Relaxed structures from a DFT study of a vacancy on an outer site of N in free-standing monolayer MoSi2N4

They can include metastable forms and reference structures, such as a clean host or a free molecule. Learned potentials proposed many of the starting structures, and made any amorphous part.

A slab (Mo36N143Si72, net moment 1 μB), relaxed in HSE06:
251
Lattice="17.2989 0 0 -8.6494 14.9813 0 0 0 23" pbc="T T F"
N 1.443 0.833 8.026
N 4.329 0.833 8.027
N 7.211 0.833 8.031
N 10.094 0.832 8.033
N 12.975 0.832 8.035
N 15.857 0.832 8.03
N 0.001 3.331 8.031
N 2.886 3.332 8.027
N 5.77 3.332 8.029
N 8.654 3.331 8.033
N 11.536 3.33 8.037
N 14.417 3.329 8.039
N -1.442 5.825 8.042
N 1.442 5.827 8.034
N 4.327 5.829 8.031
N 7.212 5.83 8.033
N 10.095 5.829 8.037
N 12.976 5.827 8.042
N -2.884 8.323 8.044
N -0.002 8.322 8.039
N 2.882 8.323 8.035
N 5.768 8.326 8.034
N 8.652 8.326 8.038
N 11.534 8.325 8.042
N -4.326 10.82 8.042
N -1.443 10.819 8.039
N 1.439 10.819 8.036
N 4.323 10.819 8.034
N 7.208 10.822 8.036
N 10.092 10.822 8.039
N -5.765 13.317 8.032
N -2.882 13.316 8.034
N 0 13.316 8.035
N 2.882 13.315 8.034
N 5.764 13.315 8.031
N 8.649 13.317 8.031
Si 0.001 1.665 8.523
Si 2.886 1.666 8.52
Si 5.77 1.666 8.525
Si 8.653 1.666 8.529
Si 11.535 1.665 8.532
Si 14.416 1.664 8.533
Si -1.44 4.16 8.536
Si 1.443 4.162 8.527
Si 4.328 4.164 8.525
Si 7.212 4.164 8.528
Si 10.095 4.164 8.532
Si 12.977 4.162 8.537
Si -2.882 6.658 8.541
Si 0 6.658 8.536
Si 2.884 6.659 8.531
Si 5.769 6.661 8.529
Si 8.653 6.662 8.533
Si 11.535 6.66 8.538
Si -4.325 9.157 8.542
Si -1.442 9.155 8.538
Si 1.44 9.154 8.534
Si 4.324 9.155 8.532
Si 7.209 9.157 8.533
Si 10.093 9.158 8.538
Si -5.766 11.655 8.537
Si -2.884 11.653 8.536
Si -0.001 11.652 8.534
Si 2.881 11.651 8.532
Si 5.765 11.652 8.531
Si 8.649 11.654 8.534
Si -7.208 14.15 8.524
Si -1.441 14.149 8.531
Si 1.441 14.149 8.531
Si 4.323 14.148 8.531
Si 7.205 14.148 8.526
Si -4.323 14.15 8.527
N 0 1.664 10.257
N 2.89 1.669 10.254
N 5.772 1.668 10.259
N 8.654 1.666 10.263
N 11.535 1.665 10.266
N 14.417 1.664 10.267
N -1.438 4.156 10.272
N 1.444 4.16 10.262
N 4.331 4.165 10.26
N 7.215 4.166 10.262
N 10.098 4.166 10.266
N 12.98 4.163 10.272
N -2.88 6.656 10.276
N 0 6.654 10.27
N 2.884 6.657 10.265
N 5.77 6.661 10.263
N 8.656 6.663 10.267
N 11.539 6.663 10.273
N -4.325 9.159 10.276
N -1.443 9.154 10.272
N 1.439 9.152 10.268
N 4.323 9.153 10.266
N 7.21 9.157 10.267
N 10.095 9.161 10.273
N 2.879 11.65 10.266
N 5.762 11.65 10.265
N -5.77 11.659 10.273
N -2.886 11.655 10.271
N -0.003 11.651 10.268
N 8.649 11.655 10.269
N -7.208 14.15 10.257
N -1.442 14.15 10.265
N 1.439 14.148 10.266
N 4.32 14.147 10.265
N 7.198 14.144 10.26
N -4.324 14.152 10.262
Mo 2.884 0.007 11.485
Mo 5.767 0.004 11.494
Mo 8.649 0.002 11.496
Mo 11.53 -0.001 11.496
Mo -1.437 2.49 11.5
Mo 1.448 2.494 11.485
Mo 4.333 2.501 11.488
Mo 7.214 2.501 11.491
Mo 10.094 2.5 11.495
Mo 12.976 2.496 11.499
Mo -2.876 4.99 11.507
Mo 0.004 4.986 11.5
Mo 2.887 4.991 11.494
Mo 5.773 4.997 11.492
Mo 8.656 4.998 11.495
Mo 11.539 4.996 11.502
Mo -4.321 7.493 11.508
Mo -1.439 7.488 11.504
Mo 1.442 7.487 11.499
Mo 4.325 7.489 11.496
Mo 7.212 7.493 11.496
Mo 10.096 7.496 11.502
Mo -5.766 9.997 11.508
Mo -2.884 9.991 11.504
Mo -0.002 9.986 11.5
Mo 2.88 9.985 11.498
Mo 5.764 9.986 11.497
Mo 8.65 9.991 11.5
Mo -7.212 12.494 11.502
Mo -4.328 12.492 11.501
Mo -1.444 12.487 11.499
Mo 1.438 12.483 11.498
Mo 4.32 12.482 11.497
Mo 7.203 12.482 11.497
Mo 5.762 14.979 11.496
Mo 8.645 14.979 11.477
N 0.021 1.638 12.717
N 2.888 1.666 12.714
N 5.775 1.672 12.721
N 8.653 1.668 12.724
N 11.531 1.665 12.727
N 14.413 1.66 12.73
N -1.428 4.144 12.738
N 1.448 4.148 12.725
N 4.335 4.164 12.722
N 7.216 4.166 12.723
N 10.096 4.164 12.728
N 12.979 4.159 12.734
N -2.876 6.655 12.738
N 0.003 6.651 12.731
N 2.884 6.652 12.728
N 5.771 6.659 12.725
N 8.654 6.662 12.728
N 11.537 6.662 12.735
N -4.324 9.163 12.738
N -1.442 9.155 12.733
N 1.439 9.151 12.729
N 4.322 9.151 12.728
N 7.207 9.154 12.728
N 10.092 9.162 12.735
N 2.878 11.649 12.728
N 5.76 11.648 12.727
N -5.774 11.673 12.739
N -2.887 11.658 12.731
N -0.004 11.652 12.729
N 8.645 11.655 12.731
N 1.437 14.149 12.728
N 4.318 14.146 12.727
N 7.202 14.146 12.726
N -7.219 14.185 12.719
N -4.331 14.162 12.725
N -1.445 14.153 12.727
Si 0.021 1.505 14.442
Si 2.931 1.681 14.446
Si -7.327 14.263 14.445
Si 5.795 1.678 14.455
Si 8.657 1.668 14.458
Si 11.527 1.663 14.461
Si 14.397 1.655 14.466
Si -1.413 4.106 14.475
Si 1.45 4.119 14.461
Si 4.348 4.173 14.456
Si 7.223 4.17 14.457
Si 10.1 4.166 14.462
Si 12.982 4.158 14.469
Si -2.873 6.645 14.474
Si 0.002 6.637 14.466
Si 2.879 6.643 14.463
Si 5.772 6.662 14.459
Si 8.657 6.665 14.463
Si 11.539 6.663 14.47
Si 1.433 9.145 14.464
Si 4.316 9.145 14.463
Si -4.331 9.171 14.474
Si -1.447 9.151 14.468
Si 7.204 9.153 14.462
Si 10.092 9.166 14.47
Si -0.012 11.649 14.464
Si 2.87 11.644 14.463
Si 5.751 11.64 14.462
Si 8.635 11.648 14.467
Si -5.799 11.707 14.476
Si -2.899 11.663 14.466
Si 1.43 14.146 14.462
Si 4.306 14.141 14.462
Si 7.178 14.132 14.466
Si -4.352 14.175 14.462
Si -1.454 14.152 14.463
N 7.222 0.836 14.957
N 10.089 0.83 14.959
N 12.956 0.824 14.959
N 15.81 0.808 14.974
N 4.367 0.85 14.963
N 0.039 3.22 14.954
N 2.917 3.344 14.962
N 5.786 3.34 14.954
N 8.659 3.333 14.956
N 11.537 3.328 14.96
N 14.419 3.316 14.967
N -1.43 5.788 14.964
N 1.44 5.795 14.956
N 4.333 5.832 14.957
N 7.216 5.832 14.957
N 10.097 5.83 14.962
N 12.978 5.823 14.968
N -2.888 8.32 14.966
N -0.007 8.308 14.961
N 2.875 8.309 14.959
N 5.763 8.322 14.959
N 8.651 8.328 14.961
N 11.532 8.329 14.968
N -4.351 10.849 14.964
N -1.456 10.82 14.961
N 1.428 10.811 14.96
N 4.31 10.809 14.959
N 7.194 10.812 14.959
N 10.082 10.832 14.968
N -2.907 13.329 14.956
N -0.014 13.315 14.959
N 2.867 13.309 14.959
N 5.739 13.301 14.958
N 8.61 13.298 14.973
N -5.838 13.406 14.956

A slab (Mo36N143Si72, charge -1), relaxed in r2SCAN+rVV10:
251
Lattice="17.3378 0 0 -8.6689 15.015 0 0 0 23" pbc="T T F"
N 1.445 0.838 8.005
N 4.337 0.836 8.005
N 7.226 0.834 8.005
N 10.114 0.834 8.004
N 13.001 0.834 8.005
N 15.89 0.836 8.006
N -0.002 3.342 8.003
N 2.891 3.342 8.003
N 5.781 3.341 8.007
N 8.67 3.341 8.006
N 11.557 3.341 8.006
N 14.446 3.341 8.007
N -1.448 5.844 8.013
N 1.445 5.843 8.012
N 4.337 5.845 8.013
N 7.226 5.847 8.013
N 10.114 5.848 8.013
N 13.001 5.847 8.013
N -2.893 8.348 8.02
N -0.002 8.344 8.017
N 2.891 8.344 8.017
N 5.783 8.348 8.02
N 8.671 8.352 8.022
N 11.556 8.352 8.022
N -1.447 10.846 8.018
N 1.445 10.843 8.016
N 4.336 10.846 8.018
N -4.338 10.852 8.027
N 7.228 10.852 8.027
N 10.114 10.854 8.029
N -2.888 13.348 8.012
N 0 13.345 8.011
N 2.889 13.345 8.011
N 5.778 13.348 8.013
N -5.779 13.352 8.018
N 8.668 13.352 8.019
Si -0.002 1.672 8.506
Si 2.891 1.672 8.506
Si 5.782 1.67 8.509
Si 8.67 1.67 8.506
Si 11.557 1.67 8.506
Si 14.446 1.67 8.509
Si -1.446 4.174 8.512
Si 1.445 4.173 8.511
Si 4.336 4.174 8.512
Si 7.225 4.176 8.51
Si 10.114 4.177 8.509
Si 13.002 4.176 8.511
Si -2.892 6.679 8.519
Si -0.001 6.675 8.518
Si 2.89 6.675 8.518
Si 5.781 6.679 8.519
Si 8.67 6.683 8.519
Si 11.557 6.683 8.519
Si -4.337 9.184 8.527
Si -1.446 9.178 8.522
Si 1.445 9.176 8.519
Si 4.336 9.178 8.522
Si 7.226 9.184 8.527
Si 10.114 9.187 8.53
Si -5.781 11.688 8.535
Si -2.89 11.683 8.524
Si 0 11.678 8.518
Si 2.89 11.678 8.518
Si 5.78 11.683 8.524
Si 8.67 11.688 8.535
Si -7.224 14.187 8.52
Si -4.333 14.184 8.517
Si -1.444 14.182 8.514
Si 1.445 14.181 8.512
Si 4.333 14.182 8.514
Si 7.222 14.184 8.518
N -0.006 1.675 10.233
N 2.895 1.675 10.233
N 5.788 1.67 10.238
N 8.673 1.671 10.236
N 11.555 1.671 10.236
N 14.439 1.67 10.239
N -1.448 4.173 10.242
N 1.445 4.168 10.242
N 4.337 4.173 10.242
N 7.227 4.181 10.241
N 10.114 4.183 10.24
N 13 4.18 10.241
N 0 6.669 10.249
N 2.889 6.669 10.249
N 8.67 6.688 10.25
N 0.001 11.675 10.249
N 2.889 11.675 10.249
N -7.224 14.191 10.249
N -4.325 14.18 10.247
N -1.441 14.179 10.244
N 1.445 14.179 10.243
N 4.33 14.179 10.245
N 7.215 14.18 10.247
N -2.891 6.678 10.25
N 5.78 6.678 10.25
N 11.558 6.687 10.25
N -4.337 9.186 10.258
N -1.445 9.175 10.253
N 1.445 9.171 10.251
N 4.334 9.175 10.253
N 7.227 9.186 10.258
N 10.114 9.194 10.261
N -5.785 11.696 10.267
N -2.89 11.681 10.255
N 5.779 11.681 10.255
N 8.674 11.696 10.267
Mo -0.006 0.013 11.478
Mo 2.896 0.013 11.478
Mo 5.786 0.003 11.49
Mo 8.672 0.002 11.486
Mo 11.555 0.002 11.486
Mo 14.441 0.002 11.49
Mo 1.445 2.499 11.482
Mo 4.342 2.504 11.481
Mo 7.232 2.509 11.479
Mo 10.114 2.51 11.479
Mo 12.995 2.509 11.479
Mo 15.886 2.504 11.482
Mo -2.89 5.007 11.491
Mo 0.001 4.996 11.492
Mo 2.889 4.997 11.492
Mo 5.78 5.007 11.49
Mo 8.67 5.016 11.487
Mo 11.557 5.016 11.487
Mo -4.334 7.515 11.498
Mo -1.443 7.504 11.496
Mo 1.445 7.5 11.495
Mo 4.333 7.504 11.496
Mo 7.223 7.515 11.498
Mo 10.114 7.522 11.499
Mo -5.78 10.028 11.509
Mo -2.888 10.013 11.499
Mo 0.001 10.006 11.495
Mo 2.888 10.006 11.495
Mo 5.778 10.013 11.499
Mo 8.67 10.028 11.509
Mo -7.224 12.544 11.522
Mo -4.333 12.522 11.504
Mo -1.442 12.512 11.495
Mo 1.445 12.511 11.492
Mo 4.332 12.512 11.495
Mo 7.223 12.522 11.504
N -0.018 1.665 12.714
N 2.908 1.666 12.714
N 5.803 1.676 12.724
N 8.678 1.676 12.723
N 11.549 1.676 12.723
N 14.425 1.676 12.725
N 1.445 4.15 12.733
N -1.446 4.161 12.735
N 4.336 4.161 12.735
N 7.23 4.177 12.728
N 10.114 4.18 12.727
N 12.997 4.177 12.729
N -2.888 6.671 12.74
N 0.002 6.66 12.738
N 2.887 6.66 12.738
N 5.777 6.671 12.74
N 8.669 6.682 12.739
N 11.558 6.682 12.739
N -4.333 9.183 12.746
N -1.441 9.17 12.741
N 1.445 9.167 12.739
N 4.331 9.17 12.741
N 7.222 9.183 12.746
N 10.114 9.19 12.75
N -2.884 11.679 12.741
N 0.002 11.674 12.738
N 2.887 11.674 12.738
N 5.774 11.679 12.742
N -4.328 14.192 12.741
N -1.438 14.183 12.734
N 1.444 14.182 12.733
N 4.327 14.183 12.735
N 7.218 14.193 12.742
N -7.224 14.26 12.747
N -5.78 11.702 12.759
N 8.669 11.701 12.759
Si -0.074 1.483 14.466
Si 2.962 1.485 14.466
Si 5.847 1.669 14.459
Si 8.688 1.67 14.456
Si 11.538 1.67 14.456
Si 14.379 1.669 14.459
Si -1.433 4.115 14.473
Si 1.445 4.067 14.472
Si 4.323 4.116 14.472
Si 7.231 4.177 14.462
Si 10.113 4.181 14.46
Si 12.996 4.177 14.463
Si 0.007 6.628 14.473
Si 2.882 6.628 14.473
Si -2.883 6.658 14.474
Si 5.772 6.659 14.474
Si 8.669 6.687 14.472
Si 11.558 6.687 14.472
Si 1.444 9.149 14.473
Si -4.336 9.19 14.481
Si -1.441 9.157 14.475
Si 4.33 9.157 14.475
Si 7.225 9.19 14.481
Si 10.114 9.204 14.485
Si -5.798 11.744 14.505
Si -2.89 11.674 14.478
Si 0.001 11.663 14.472
Si 2.888 11.663 14.472
Si 5.778 11.674 14.478
Si 8.686 11.743 14.505
Si -4.338 14.182 14.494
Si -1.438 14.173 14.47
Si 1.444 14.172 14.467
Si 4.327 14.172 14.47
Si 7.227 14.181 14.494
Si -7.227 14.539 14.506
N 4.482 0.82 14.991
N 7.275 0.827 14.961
N 10.113 0.828 14.962
N 12.951 0.827 14.961
N 15.744 0.82 14.993
N -0.004 3.23 14.957
N 2.894 3.232 14.958
N 5.803 3.334 14.962
N 8.677 3.34 14.958
N 11.55 3.34 14.958
N 14.424 3.334 14.962
N -1.442 5.8 14.968
N 1.445 5.769 14.963
N 4.332 5.801 14.968
N 7.229 5.842 14.969
N 10.113 5.848 14.967
N 12.998 5.842 14.969
N -2.89 8.332 14.973
N 0.002 8.307 14.97
N 2.887 8.307 14.97
N 5.779 8.332 14.973
N 8.671 8.353 14.976
N 11.556 8.353 14.977
N -1.441 10.827 14.972
N 1.444 10.821 14.971
N 4.33 10.827 14.972
N -4.342 10.858 14.976
N 7.23 10.858 14.976
N 10.113 10.865 14.988
N -2.875 13.335 14.969
N 0.006 13.332 14.968
N 2.883 13.332 14.968
N 5.763 13.334 14.969
N -5.802 13.404 14.996
N 8.69 13.402 14.997

A slab (Mo36N143Si72, charge -2, net moment 1 μB), relaxed in r2SCAN+rVV10:
251
Lattice="17.3378 0 0 -8.6689 15.015 0 0 0 23" pbc="T T F"
N 1.445 0.836 7.997
N 4.336 0.834 7.997
N 7.224 0.834 7.996
N 10.114 0.833 7.993
N 13.003 0.834 7.996
N 15.891 0.834 7.997
N 0 3.34 7.995
N 2.89 3.34 7.995
N 5.779 3.338 7.997
N 8.669 3.338 7.992
N 11.559 3.338 7.992
N 14.448 3.338 7.997
N -1.445 5.842 8.001
N 1.445 5.842 8.001
N 4.334 5.842 8.001
N 7.224 5.844 7.996
N 10.114 5.844 7.993
N 13.003 5.843 7.996
N -2.891 8.346 8.003
N -0.001 8.343 8.005
N 2.89 8.343 8.005
N 5.781 8.346 8.003
N 8.67 8.349 8.001
N 11.558 8.349 8.002
N -1.447 10.846 8.006
N 1.445 10.845 8.004
N 4.336 10.846 8.006
N -4.337 10.85 8.011
N 7.227 10.85 8.011
N 10.113 10.852 8.013
N -2.889 13.347 8.003
N 0 13.346 8.001
N 2.89 13.346 8.001
N 5.779 13.347 8.003
N -5.779 13.35 8.008
N 8.669 13.35 8.008
Si 0 1.67 8.508
Si 2.89 1.67 8.508
Si 5.778 1.669 8.511
Si 8.668 1.669 8.503
Si 11.559 1.669 8.503
Si 14.449 1.669 8.511
Si -1.444 4.172 8.512
Si 1.445 4.172 8.512
Si 4.333 4.172 8.512
Si 7.223 4.173 8.504
Si 10.114 4.174 8.5
Si 13.004 4.173 8.504
Si -2.89 6.676 8.51
Si 0 6.674 8.515
Si 2.889 6.674 8.514
Si 5.779 6.676 8.51
Si 8.669 6.679 8.506
Si 11.558 6.679 8.506
Si -4.336 9.182 8.516
Si -1.446 9.178 8.515
Si 1.445 9.176 8.515
Si 4.335 9.178 8.515
Si 7.225 9.182 8.516
Si 10.114 9.184 8.516
Si -5.781 11.687 8.529
Si -2.891 11.682 8.519
Si -0.001 11.679 8.514
Si 2.89 11.679 8.514
Si 5.781 11.682 8.52
Si 8.67 11.687 8.529
Si -7.224 14.185 8.521
Si -4.335 14.183 8.518
Si -1.446 14.182 8.513
Si 1.445 14.181 8.509
Si 4.335 14.182 8.513
Si 7.224 14.183 8.518
N -0.005 1.673 10.229
N 2.894 1.672 10.23
N 5.782 1.668 10.236
N 8.67 1.668 10.23
N 11.557 1.668 10.23
N 14.445 1.668 10.236
N -1.445 4.172 10.238
N 1.445 4.174 10.238
N 4.334 4.172 10.238
N 7.225 4.176 10.23
N 10.114 4.176 10.227
N 13.002 4.175 10.231
N -2.889 6.676 10.238
N 0.001 6.671 10.242
N 2.888 6.671 10.242
N 5.778 6.677 10.237
N 8.669 6.681 10.233
N 11.558 6.681 10.233
N -4.336 9.183 10.243
N -1.444 9.176 10.243
N 1.445 9.174 10.243
N 4.334 9.176 10.243
N 7.225 9.183 10.243
N 10.113 9.186 10.243
N -2.891 11.681 10.247
N 0 11.677 10.242
N 2.889 11.677 10.242
N 5.78 11.681 10.247
N -7.224 14.186 10.245
N -4.329 14.18 10.243
N -1.445 14.18 10.24
N 1.445 14.179 10.237
N 4.334 14.18 10.24
N 7.218 14.18 10.243
N -5.784 11.691 10.256
N 8.674 11.691 10.256
Mo -0.001 0.01 11.478
Mo 2.891 0.01 11.48
Mo 5.779 0.002 11.489
Mo 8.669 0.001 11.481
Mo 11.558 0.001 11.481
Mo 14.448 0.002 11.49
Mo -1.445 2.501 11.484
Mo 1.445 2.499 11.474
Mo 4.334 2.501 11.485
Mo 7.227 2.506 11.474
Mo 10.113 2.506 11.471
Mo 13 2.506 11.475
Mo -2.89 5.005 11.481
Mo 0.001 4.998 11.49
Mo 2.888 4.999 11.49
Mo 5.779 5.006 11.48
Mo 8.669 5.01 11.474
Mo 11.558 5.01 11.474
Mo -4.334 7.512 11.482
Mo -1.444 7.505 11.486
Mo 1.445 7.503 11.488
Mo 4.333 7.506 11.486
Mo 7.223 7.512 11.482
Mo 10.114 7.515 11.481
Mo -5.781 10.02 11.493
Mo -2.89 10.012 11.489
Mo 0 10.008 11.488
Mo 2.889 10.008 11.488
Mo 5.779 10.013 11.489
Mo 8.67 10.02 11.493
Mo -7.224 12.536 11.517
Mo -4.336 12.52 11.499
Mo -1.445 12.513 11.489
Mo 1.445 12.512 11.486
Mo 4.334 12.513 11.489
Mo 7.226 12.52 11.499
N -0.005 1.667 12.713
N 2.894 1.668 12.714
N 5.795 1.675 12.725
N 8.675 1.674 12.718
N 11.552 1.674 12.718
N 14.432 1.675 12.726
N -1.45 4.168 12.732
N 1.445 4.152 12.734
N 4.339 4.168 12.732
N 7.231 4.176 12.718
N 10.113 4.176 12.715
N 12.996 4.176 12.718
N -2.891 6.673 12.727
N 0 6.667 12.731
N 2.889 6.667 12.731
N 5.781 6.673 12.726
N 8.67 6.676 12.722
N 11.557 6.676 12.722
N -4.334 9.176 12.731
N -1.443 9.173 12.732
N 1.445 9.172 12.732
N 4.333 9.173 12.732
N 7.223 9.176 12.73
N 10.113 9.177 12.731
N -5.779 11.684 12.747
N -2.887 11.678 12.735
N 0.001 11.676 12.732
N 2.888 11.676 12.732
N 5.777 11.678 12.735
N 8.668 11.684 12.748
N -7.225 14.237 12.749
N -4.338 14.191 12.74
N -1.441 14.183 12.73
N 1.445 14.182 12.727
N 4.33 14.183 12.73
N 7.228 14.191 12.741
Si 8.677 1.668 14.45
Si 10.113 4.175 14.448
Si 0.062 1.516 14.494
Si 2.825 1.52 14.497
Si 5.804 1.67 14.465
Si 11.549 1.668 14.45
Si 14.422 1.67 14.465
Si -1.436 4.136 14.474
Si 1.444 4.071 14.485
Si 4.326 4.137 14.474
Si 7.228 4.174 14.452
Si 12.999 4.174 14.452
Si 0.007 6.639 14.468
Si 2.882 6.639 14.468
Si -2.885 6.665 14.46
Si 5.774 6.665 14.46
Si 8.669 6.679 14.454
Si 11.558 6.679 14.454
Si -4.334 9.18 14.464
Si -1.443 9.166 14.466
Si 1.444 9.16 14.466
Si 4.332 9.166 14.466
Si 7.223 9.18 14.464
Si 10.114 9.187 14.465
Si -5.79 11.711 14.493
Si -2.898 11.685 14.473
Si -0.002 11.672 14.466
Si 2.891 11.672 14.466
Si 5.787 11.685 14.473
Si 8.679 11.709 14.494
Si -4.379 14.204 14.5
Si -1.454 14.18 14.467
Si 1.445 14.177 14.461
Si 4.343 14.18 14.467
Si 7.269 14.205 14.5
Si -7.229 14.467 14.543
N 4.424 0.845 14.991
N 7.257 0.834 14.958
N 10.113 0.833 14.958
N 12.969 0.834 14.958
N 15.801 0.846 14.994
N -0.026 3.296 14.983
N 2.916 3.3 14.985
N 5.803 3.343 14.959
N 8.676 3.34 14.952
N 11.551 3.34 14.952
N 14.423 3.343 14.96
N -1.45 5.826 14.962
N 1.444 5.794 14.959
N 4.34 5.827 14.962
N 7.229 5.842 14.958
N 10.113 5.842 14.955
N 12.998 5.842 14.958
N -2.89 8.334 14.964
N 0.001 8.322 14.966
N 2.888 8.323 14.966
N 5.779 8.334 14.964
N 8.669 8.341 14.962
N 11.558 8.341 14.963
N -4.333 10.836 14.969
N -1.444 10.836 14.967
N 1.444 10.833 14.967
N 4.333 10.836 14.967
N 7.222 10.836 14.969
N 10.114 10.836 14.975
N -5.786 13.338 15.006
N -2.89 13.346 14.964
N 0.001 13.341 14.964
N 2.888 13.341 14.964
N 5.78 13.347 14.963
N 8.674 13.336 15.008
